Relaxed surfaces of Pt8Te (P-3m1)

Miller indices refer to the conventional cell with roughly a = 5.5 Å, c = 11.6 Å. A slab's termination, or an adsorbate's site, needn't be the most stable one. Unless it was free, the lattice is the bulk crystal's, which may come from another functional.

A (0001) slab (16 Pt and 2 Te atoms), relaxed in RPBE:
18
Lattice="5.4664 0 0 -2.7332 4.7341 0 0 0 25.6327" pbc="T T F"
Te 2.733 1.578 7.148
Pt 0 0 9.223
Pt -1.334 2.386 9.176
Pt 1.334 2.386 9.176
Pt 0 4.697 9.176
Pt 0 3.156 11.538
Pt 1.367 0.789 11.641
Pt 4.099 0.789 11.641
Pt 2.733 3.156 11.641
Pt 0 1.578 13.991
Pt -1.366 3.945 13.991
Pt 1.366 3.945 13.991
Pt 2.733 1.578 14.095
Pt 0 0 16.41
Pt 2.733 0.037 16.456
Pt 1.399 2.348 16.456
Pt 4.068 2.348 16.456
Te 0 3.156 18.485

A (0001) slab with H added as an adsorbate (1 H, 48 Pt and 6 Te atoms), relaxed in RPBE with the first 27 atoms held:
55
Lattice="0 9.4681 0 -8.1997 4.7341 0 0 0 25.6327" pbc="T T F"
Te -2.733 1.578 5.898
Te -5.466 6.312 5.898
Te 0 6.312 5.898
Pt -4.132 2.386 7.926
Pt -1.334 2.386 7.926
Pt -5.466 4.697 7.926
Pt 0 4.697 7.926
Pt -6.865 7.12 7.926
Pt -4.068 7.12 7.926
Pt -1.399 7.12 7.926
Pt -2.733 9.431 7.926
Pt -6.801 11.854 7.926
Pt 0 0 7.973
Pt -2.733 4.734 7.973
Pt -5.466 9.468 7.973
Pt -5.466 3.156 10.288
Pt 0 3.156 10.288
Pt -2.733 7.89 10.288
Pt -1.367 0.789 10.391
Pt -2.733 3.156 10.391
Pt -6.833 5.523 10.391
Pt -4.1 5.523 10.391
Pt -1.366 5.523 10.391
Pt -5.466 7.89 10.391
Pt 0 7.89 10.391
Pt -6.833 10.257 10.391
Pt -4.099 10.257 10.391
Pt -4.101 3.944 12.737
Pt -1.365 3.944 12.737
Pt -2.733 6.314 12.737
Pt -6.834 8.678 12.737
Pt -4.098 8.678 12.737
Pt -5.466 11.048 12.737
Pt 0 1.58 12.766
Pt -6.831 3.944 12.766
Pt -1.368 8.678 12.766
Pt -2.727 1.574 12.855
Pt -5.473 6.308 12.855
Pt 0 6.32 12.855
Pt -4.055 2.341 15.191
Pt -1.394 2.357 15.225
Pt -2.733 4.734 15.154
Pt -5.462 4.763 15.225
Pt 0 4.786 15.191
Pt -6.806 7.091 15.225
Pt -4.144 7.075 15.191
Pt -1.344 7.083 15.225
Pt -5.466 9.468 15.154
Pt -2.738 9.497 15.225
Pt -6.856 11.817 15.225
Pt 0 0 15.253
H 0 0 16.803
Te -5.402 3.119 17.249
Te 0 3.23 17.249
Te -2.797 7.853 17.249

A (0001) slab with H added as an adsorbate (1 H, 48 Pt and 6 Te atoms), relaxed in RPBE with the first 27 atoms held:
55
Lattice="0 9.4681 0 -8.1997 4.7341 0 0 0 25.6327" pbc="T T F"
Te -2.733 1.578 5.898
Te -5.466 6.312 5.898
Te 0 6.312 5.898
Pt -4.132 2.386 7.926
Pt -1.334 2.386 7.926
Pt -5.466 4.697 7.926
Pt 0 4.697 7.926
Pt -6.865 7.12 7.926
Pt -4.068 7.12 7.926
Pt -1.399 7.12 7.926
Pt -2.733 9.431 7.926
Pt -6.801 11.854 7.926
Pt 0 0 7.973
Pt -2.733 4.734 7.973
Pt -5.466 9.468 7.973
Pt -5.466 3.156 10.288
Pt 0 3.156 10.288
Pt -2.733 7.89 10.288
Pt -1.367 0.789 10.391
Pt -2.733 3.156 10.391
Pt -6.833 5.523 10.391
Pt -4.1 5.523 10.391
Pt -1.366 5.523 10.391
Pt -5.466 7.89 10.391
Pt 0 7.89 10.391
Pt -6.833 10.257 10.391
Pt -4.099 10.257 10.391
Pt -6.83 3.943 12.739
Pt -1.36 3.933 12.729
Pt -1.367 8.683 12.729
Pt -4.103 3.935 12.771
Pt -8.191 6.315 12.79
Pt -5.47 6.306 12.836
Pt -2.736 6.307 12.757
Pt -6.83 8.668 12.781
Pt -4.106 8.67 12.757
Pt -8.198 11.042 12.812
Pt -5.469 11.027 12.764
Pt -2.735 11.04 12.833
Pt -1.362 2.33 15.227
Pt -2.767 4.739 15.188
Pt -8.198 4.757 15.193
Pt -5.501 4.787 15.224
Pt -4.146 7.09 15.196
Pt -1.337 7.101 15.154
Pt -8.196 9.474 15.19
Pt -2.74 9.51 15.189
Pt -6.882 11.817 15.173
Pt -4.098 11.803 15.194
Pt -6.859 7.095 15.341
Pt -5.491 9.466 15.346
H -6.126 8.304 16.433
Te -2.702 7.91 17.217
Te -5.529 12.608 17.229
Te -1.384 3.943 17.261

A (0001) slab with O2H added as an adsorbate (1 H, 2 O, 48 Pt and 6 Te atoms), relaxed in RPBE with the first 27 atoms held:
57
Lattice="0 9.4681 0 -8.1997 4.7341 0 0 0 25.6327" pbc="T T F"
Te -2.733 1.578 5.898
Te -5.466 6.312 5.898
Te 0 6.312 5.898
Pt -4.132 2.386 7.926
Pt -1.334 2.386 7.926
Pt -5.466 4.697 7.926
Pt 0 4.697 7.926
Pt -6.865 7.12 7.926
Pt -4.068 7.12 7.926
Pt -1.399 7.12 7.926
Pt -2.733 9.431 7.926
Pt -6.801 11.854 7.926
Pt 0 0 7.973
Pt -2.733 4.734 7.973
Pt -5.466 9.468 7.973
Pt -5.466 3.156 10.288
Pt 0 3.156 10.288
Pt -2.733 7.89 10.288
Pt -1.367 0.789 10.391
Pt -2.733 3.156 10.391
Pt -6.833 5.523 10.391
Pt -4.1 5.523 10.391
Pt -1.366 5.523 10.391
Pt -5.466 7.89 10.391
Pt 0 7.89 10.391
Pt -6.833 10.257 10.391
Pt -4.099 10.257 10.391
Pt -0.005 1.582 12.729
Pt -6.827 3.943 12.725
Pt -4.095 3.938 12.734
Pt -1.363 3.943 12.741
Pt -2.722 6.315 12.718
Pt -1.365 8.686 12.741
Pt -5.463 6.324 12.798
Pt -6.828 8.686 12.769
Pt -4.092 8.691 12.788
Pt -8.184 11.048 12.841
Pt -2.737 1.58 12.891
Pt -5.456 11.035 12.854
Pt -5.451 4.802 15.142
Pt -4.108 7.096 15.142
Pt -1.391 2.365 15.242
Pt -8.189 4.757 15.156
Pt -2.715 4.754 15.157
Pt -6.797 7.097 15.152
Pt -1.311 7.1 15.175
Pt -8.189 9.521 15.198
Pt -6.854 11.852 15.23
Pt -4.048 2.39 15.287
Pt -2.713 9.524 15.266
Pt -5.45 9.502 15.36
Te -5.509 3.323 17.235
Te -2.717 7.786 17.219
Te -8.136 7.903 17.222
O -5.533 9.036 17.446
O -5.365 10.111 18.428
H -4.388 10.133 18.509

A (0001) slab with O2H added as an adsorbate (1 H, 2 O, 48 Pt and 6 Te atoms), relaxed in RPBE with the first 27 atoms held:
57
Lattice="0 9.4681 0 -8.1997 4.7341 0 0 0 25.6327" pbc="T T F"
Te -2.733 1.578 5.898
Te -5.466 6.312 5.898
Te 0 6.312 5.898
Pt -4.132 2.386 7.926
Pt -1.334 2.386 7.926
Pt -5.466 4.697 7.926
Pt 0 4.697 7.926
Pt -6.865 7.12 7.926
Pt -4.068 7.12 7.926
Pt -1.399 7.12 7.926
Pt -2.733 9.431 7.926
Pt -6.801 11.854 7.926
Pt 0 0 7.973
Pt -2.733 4.734 7.973
Pt -5.466 9.468 7.973
Pt -5.466 3.156 10.288
Pt 0 3.156 10.288
Pt -2.733 7.89 10.288
Pt -1.367 0.789 10.391
Pt -2.733 3.156 10.391
Pt -6.833 5.523 10.391
Pt -4.1 5.523 10.391
Pt -1.366 5.523 10.391
Pt -5.466 7.89 10.391
Pt 0 7.89 10.391
Pt -6.833 10.257 10.391
Pt -4.099 10.257 10.391
Pt -6.812 3.95 12.717
Pt -2.713 6.32 12.732
Pt -6.816 8.681 12.725
Pt -4.072 3.945 12.772
Pt -1.348 3.954 12.789
Pt -8.187 6.32 12.76
Pt -5.448 6.315 12.805
Pt -4.077 8.682 12.815
Pt -1.356 8.692 12.802
Pt -5.439 11.047 12.774
Pt -8.178 11.056 12.802
Pt -2.718 1.576 12.851
Pt -3.993 2.362 15.238
Pt -1.298 2.375 15.213
Pt -8.151 4.769 15.198
Pt -5.427 4.788 15.159
Pt -6.796 7.084 15.198
Pt -4.058 7.129 15.177
Pt -1.293 7.15 15.183
Pt -8.171 9.484 15.192
Pt -5.385 9.492 15.23
Pt -6.825 11.844 15.155
Pt -2.664 4.714 15.284
Pt -2.643 9.502 15.355
Te -5.474 3.196 17.211
Te -2.663 6.422 17.249
Te -6.801 8.667 17.259
O -2.789 9.356 17.432
H -1.583 1.283 17.902
O -1.617 9.803 18.157
